Relaxed structures: F-43m SiC(110) on R-3m Bi2Se3(0001)

7 cells of SiC(110) on 6 of Bi2Se3(0001), with [001] along [1-210]; the film is strained by +0.1% and −4.7% in the plane and +1.5% along its normal. The learned potential PET-MAD placed the film on the substrate, for up to three pairs of terminations. DFT then relaxed up to 6 Å on each side of the interface, with the rest of the substrate held and the rest of the film rigid, and the same atoms of each slab alone.

The interface (36 Bi, 84 C, 54 Se and 84 Si atoms), relaxed in r2SCAN+rVV10:
258
Lattice="4.1476 0 0 0 21.5513 0 0 0 60.48" pbc="T T F"
Se 0.008 0.007 7.224
Se 2.082 3.599 7.224
Se 0.008 7.19 7.224
Se 2.082 10.782 7.224
Se 0.008 14.374 7.224
Se 2.082 17.966 7.224
Bi 2.08 1.204 8.762
Bi 0.006 4.795 8.762
Bi 2.08 8.387 8.762
Bi 0.006 11.979 8.762
Bi 2.08 15.571 8.762
Bi 0.006 19.163 8.762
Se 0.005 2.398 10.699
Se 2.079 5.99 10.699
Se 0.005 9.582 10.699
Se 2.079 13.174 10.699
Se 0.005 16.766 10.699
Se 2.079 20.358 10.699
Bi 0 0 12.618
Bi 2.074 3.592 12.618
Bi 0 7.184 12.618
Bi 2.074 10.776 12.618
Bi 0 14.368 12.618
Bi 2.074 17.959 12.618
Se 2.074 1.197 14.177
Se 0 4.789 14.177
Se 2.074 8.381 14.177
Se 0 11.973 14.177
Se 2.074 15.565 14.177
Se 0 19.157 14.177
Se 0 2.395 16.923
Se 2.074 5.987 16.923
Se 0 9.578 16.923
Se 2.074 13.17 16.923
Se 0 16.762 16.923
Se 2.074 20.354 16.923
Bi 0 0 18.482
Bi 2.074 3.592 18.482
Bi 0 7.184 18.482
Bi 2.074 10.776 18.482
Bi 0 14.368 18.482
Bi 2.074 17.959 18.482
Se 2.074 1.197 20.418
Se 0 4.789 20.418
Se 2.074 8.381 20.418
Se 0 11.973 20.418
Se 2.074 15.565 20.418
Se 0 19.157 20.418
Bi 0 2.395 22.353
Bi 2.074 5.987 22.353
Bi 0 9.578 22.353
Bi 2.074 13.17 22.353
Bi 0 16.762 22.353
Bi 2.074 20.354 22.353
Se 0 0 23.912
Se 2.074 3.592 23.912
Se 0 7.184 23.912
Se 2.074 10.776 23.912
Se 0 14.368 23.912
Se 2.074 17.959 23.912
Se 2.074 1.197 26.658
Se 0 4.789 26.658
Se 2.074 8.381 26.658
Se 0 11.973 26.658
Se 2.074 15.565 26.658
Se 0 19.157 26.658
Bi 0 2.395 28.217
Bi 2.074 5.987 28.217
Bi 0 9.578 28.217
Bi 2.074 13.17 28.217
Bi 0 16.762 28.217
Bi 2.074 20.354 28.217
Se 0.005 14.343 29.958
Se 2.026 10.892 30.135
Se 0.019 21.487 30.085
Se 4.125 7.113 30.224
Se 2.032 17.922 30.188
Se 2.042 3.718 30.328
Bi 0.087 19.128 31.844
Bi 2.014 8.521 31.975
Bi 2.043 15.385 31.954
Bi 0.044 4.967 32.084
Bi 0.063 12.037 32.109
Se 4.144 16.593 33.305
Se 4.112 9.697 33.497
Se 2.054 6.361 33.698
Se 2.071 13.142 33.811
Se 1.987 19.102 34.008
Bi 2.869 0.129 34.203
Se 2.964 3.095 34.623
Si 1.049 0.828 36.113
C 0.059 2.451 36.103
C 0.131 5.42 36.131
C 0.078 8.51 36.116
C 0.037 11.6 36.1
C 0.003 14.687 36.085
C 4.099 17.774 36.146
Si 0.883 19.287 36.13
C 4.11 20.908 36.089
Si 1.147 3.954 36.218
Si 0.981 6.974 36.209
Si 0.931 13.153 36.173
Si 0.893 10.07 36.344
Si 0.814 16.236 36.331
Si 3.226 5.449 37.642
C 2.165 6.976 37.646
Si 3.179 8.517 37.637
Si 3.151 11.62 37.628
C 2.101 13.151 37.634
Si 3.123 14.692 37.623
Si 3.082 17.792 37.648
C 2.041 19.354 37.625
C 2.082 0.885 37.671
Si 3.166 2.389 37.714
C 2.165 3.914 37.732
C 2.141 10.063 37.684
C 2.074 16.237 37.677
Si 3.096 20.873 37.658
Si 1.062 0.846 39.25
Si 1.099 6.999 39.23
C 0.042 8.531 39.238
C 0.022 11.616 39.231
Si 1.06 13.158 39.223
C 0.001 14.694 39.228
Si 1.034 16.236 39.25
C 4.13 17.786 39.236
Si 1.033 19.316 39.223
C 0 20.869 39.22
C 0.046 2.386 39.255
Si 1.091 3.934 39.264
C 0.051 5.461 39.252
Si 1.075 10.078 39.253
C 2.098 0.844 40.799
Si 3.143 2.385 40.808
C 2.112 3.924 40.814
Si 3.157 5.468 40.798
C 2.111 7 40.8
Si 3.155 8.539 40.793
C 2.108 10.078 40.804
Si 3.146 11.622 40.792
C 2.093 13.158 40.792
Si 3.136 14.695 40.792
C 2.088 16.24 40.798
Si 3.129 17.78 40.799
C 2.082 19.323 40.785
Si 3.134 20.854 40.798
Si 1.068 0.845 42.36
C 0.024 2.384 42.36
Si 1.068 3.923 42.36
C 0.024 5.463 42.36
Si 1.068 7.002 42.36
C 0.024 8.541 42.36
Si 1.068 10.081 42.36
C 0.024 11.62 42.36
Si 1.068 13.16 42.36
C 0.024 14.699 42.36
Si 1.068 16.238 42.36
C 0.024 17.778 42.36
Si 1.068 19.317 42.36
C 0.024 20.857 42.36
C 2.098 0.844 43.922
Si 3.141 2.384 43.922
C 2.098 3.923 43.922
Si 3.141 5.463 43.922
C 2.098 7.002 43.922
Si 3.141 8.541 43.922
C 2.098 10.081 43.922
Si 3.141 11.62 43.922
C 2.098 13.16 43.922
Si 3.141 14.699 43.922
C 2.098 16.238 43.922
Si 3.141 17.778 43.922
C 2.098 19.317 43.922
Si 3.141 20.857 43.922
Si 1.068 0.845 45.483
C 0.024 2.384 45.483
Si 1.068 3.923 45.483
C 0.024 5.463 45.483
Si 1.068 7.002 45.483
C 0.024 8.541 45.483
Si 1.068 10.081 45.483
C 0.024 11.62 45.483
Si 1.068 13.16 45.483
C 0.024 14.699 45.483
Si 1.068 16.238 45.483
C 0.024 17.778 45.483
Si 1.068 19.317 45.483
C 0.024 20.857 45.483
C 2.098 0.844 47.045
Si 3.141 2.384 47.045
C 2.098 3.923 47.045
Si 3.141 5.463 47.045
C 2.098 7.002 47.045
Si 3.141 8.541 47.045
C 2.098 10.081 47.045
Si 3.141 11.62 47.045
C 2.098 13.16 47.045
Si 3.141 14.699 47.045
C 2.098 16.238 47.045
Si 3.141 17.778 47.045
C 2.098 19.317 47.045
Si 3.141 20.857 47.045
Si 1.071 0.844 48.606
C 0.027 2.384 48.6
Si 1.071 3.923 48.606
C 0.027 5.462 48.6
Si 1.071 7.002 48.606
C 0.027 8.541 48.6
Si 1.071 10.081 48.606
C 0.027 11.62 48.6
Si 1.071 13.159 48.606
C 0.027 14.698 48.6
Si 1.071 16.238 48.606
C 0.027 17.777 48.6
Si 1.071 19.317 48.606
C 0.027 20.856 48.6
Si 3.139 2.385 50.143
Si 3.139 5.464 50.143
Si 3.139 8.542 50.143
Si 3.139 11.621 50.143
Si 3.139 14.7 50.143
Si 3.139 17.779 50.143
Si 3.139 20.858 50.143
C 2.094 0.846 50.17
C 2.094 3.924 50.17
C 2.094 7.003 50.17
C 2.094 10.082 50.17
C 2.094 13.161 50.17
C 2.094 16.239 50.17
C 2.094 19.318 50.17
C 0.046 2.384 51.725
C 0.046 5.463 51.725
C 0.046 8.541 51.725
C 0.046 11.62 51.725
C 0.046 14.699 51.725
C 0.046 17.778 51.725
C 0.046 20.856 51.725
Si 1.072 0.845 51.767
Si 1.072 3.923 51.767
Si 1.072 7.002 51.767
Si 1.072 10.081 51.767
Si 1.072 13.16 51.767
Si 1.072 16.238 51.767
Si 1.072 19.317 51.767
Si 2.924 2.385 53.059
Si 2.924 5.464 53.059
Si 2.924 8.543 53.059
Si 2.924 11.621 53.059
Si 2.924 14.7 53.059
Si 2.924 17.779 53.059
Si 2.924 20.858 53.059
C 2.115 0.844 53.304
C 2.115 3.923 53.304
C 2.115 7.001 53.304
C 2.115 10.08 53.304
C 2.115 13.159 53.304
C 2.115 16.238 53.304
C 2.115 19.317 53.304

The strained slab of F-43m SiC(110) alone (84 C and 84 Si atoms), relaxed in r2SCAN+rVV10:
168
Lattice="4.1476 0 0 0 21.5513 0 0 0 30.24" pbc="T T F"
C 0.001 2.379 6.491
C 0.002 5.458 6.491
C 0.001 8.537 6.491
C 0.001 11.615 6.491
C 0.001 14.693 6.491
C 0.002 17.772 6.491
C 0.001 20.851 6.491
Si 0.84 0.839 6.738
Si 0.84 3.918 6.739
Si 0.84 6.997 6.738
Si 0.84 10.076 6.738
Si 0.84 13.154 6.738
Si 0.84 16.233 6.738
Si 0.84 19.312 6.738
Si 3.123 2.379 8.039
Si 3.124 5.458 8.039
Si 3.123 8.536 8.039
Si 3.123 11.615 8.039
Si 3.124 14.694 8.039
Si 3.124 17.772 8.039
Si 3.122 20.852 8.039
C 2.093 0.84 8.081
C 2.094 3.919 8.081
C 2.093 6.997 8.081
C 2.094 10.075 8.081
C 2.094 13.155 8.081
C 2.094 16.233 8.081
C 2.094 19.311 8.082
C 4.146 2.378 9.644
C 4.147 5.457 9.644
C 4.146 8.537 9.644
C 4.145 11.614 9.644
C 4.146 14.693 9.644
C 4.146 17.773 9.644
C 4.145 20.851 9.644
Si 1.045 0.839 9.667
Si 1.045 3.918 9.667
Si 1.045 6.998 9.667
Si 1.046 10.076 9.667
Si 1.046 13.153 9.667
Si 1.045 16.233 9.667
Si 1.045 19.312 9.667
C 2.083 0.84 11.216
Si 3.128 2.379 11.212
C 2.084 3.919 11.216
Si 3.128 5.458 11.212
C 2.083 6.997 11.216
Si 3.128 8.537 11.212
C 2.084 10.076 11.217
Si 3.128 11.616 11.212
C 2.084 13.155 11.217
Si 3.128 14.695 11.212
C 2.083 16.233 11.216
Si 3.128 17.772 11.212
C 2.084 19.312 11.217
Si 3.128 20.852 11.212
Si 1.051 0.84 12.777
C 0.007 2.379 12.777
Si 1.051 3.918 12.777
C 0.007 5.458 12.777
Si 1.051 6.997 12.777
C 0.007 8.537 12.777
Si 1.051 10.076 12.777
C 0.007 11.615 12.777
Si 1.051 13.155 12.777
C 0.007 14.694 12.777
Si 1.051 16.233 12.777
C 0.007 17.773 12.777
Si 1.051 19.312 12.777
C 0.007 20.852 12.777
C 2.081 0.84 14.339
Si 3.125 2.379 14.339
C 2.081 3.918 14.339
Si 3.125 5.458 14.339
C 2.081 6.997 14.339
Si 3.125 8.537 14.339
C 2.081 10.076 14.339
Si 3.125 11.615 14.339
C 2.081 13.155 14.339
Si 3.125 14.694 14.339
C 2.081 16.233 14.339
Si 3.125 17.773 14.339
C 2.081 19.312 14.339
Si 3.125 20.852 14.339
Si 1.051 0.84 15.9
C 0.007 2.379 15.9
Si 1.051 3.918 15.9
C 0.007 5.458 15.9
Si 1.051 6.997 15.9
C 0.007 8.537 15.9
Si 1.051 10.076 15.9
C 0.007 11.615 15.9
Si 1.051 13.155 15.9
C 0.007 14.694 15.9
Si 1.051 16.233 15.9
C 0.007 17.773 15.9
Si 1.051 19.312 15.9
C 0.007 20.852 15.9
C 2.081 0.84 17.462
Si 3.125 2.379 17.462
C 2.081 3.918 17.462
Si 3.125 5.458 17.462
C 2.081 6.997 17.462
Si 3.125 8.537 17.462
C 2.081 10.076 17.462
Si 3.125 11.615 17.462
C 2.081 13.155 17.462
Si 3.125 14.694 17.462
C 2.081 16.233 17.462
Si 3.125 17.773 17.462
C 2.081 19.312 17.462
Si 3.125 20.852 17.462
Si 1.054 0.839 19.023
C 0.011 2.379 19.017
Si 1.054 3.918 19.023
C 0.011 5.457 19.017
Si 1.054 6.997 19.023
C 0.011 8.536 19.017
Si 1.054 10.076 19.023
C 0.011 11.615 19.017
Si 1.054 13.154 19.023
C 0.011 14.694 19.017
Si 1.054 16.233 19.023
C 0.011 17.772 19.017
Si 1.054 19.312 19.023
C 0.011 20.851 19.017
C 2.078 0.841 20.587
Si 3.123 2.38 20.56
C 2.078 3.919 20.587
Si 3.123 5.459 20.56
C 2.078 6.998 20.587
Si 3.123 8.537 20.56
C 2.078 10.077 20.587
Si 3.123 11.616 20.56
C 2.078 13.156 20.587
Si 3.123 14.695 20.56
C 2.078 16.235 20.587
Si 3.123 17.774 20.56
C 2.078 19.313 20.587
Si 3.123 20.853 20.56
C 0.029 2.379 22.142
C 0.029 5.458 22.142
C 0.029 8.537 22.142
C 0.029 11.615 22.142
C 0.029 14.694 22.142
C 0.029 17.773 22.142
C 0.029 20.852 22.142
Si 1.055 0.84 22.184
Si 1.055 3.918 22.184
Si 1.055 6.997 22.184
Si 1.055 10.076 22.184
Si 1.055 13.155 22.184
Si 1.055 16.234 22.184
Si 1.055 19.312 22.184
Si 2.908 2.38 23.476
Si 2.908 5.459 23.476
Si 2.908 8.538 23.476
Si 2.908 11.616 23.476
Si 2.908 14.695 23.476
Si 2.908 17.774 23.476
Si 2.908 20.853 23.476
C 2.099 0.839 23.721
C 2.099 3.918 23.721
C 2.099 6.997 23.721
C 2.099 10.075 23.721
C 2.099 13.154 23.721
C 2.099 16.233 23.721
C 2.099 19.312 23.721
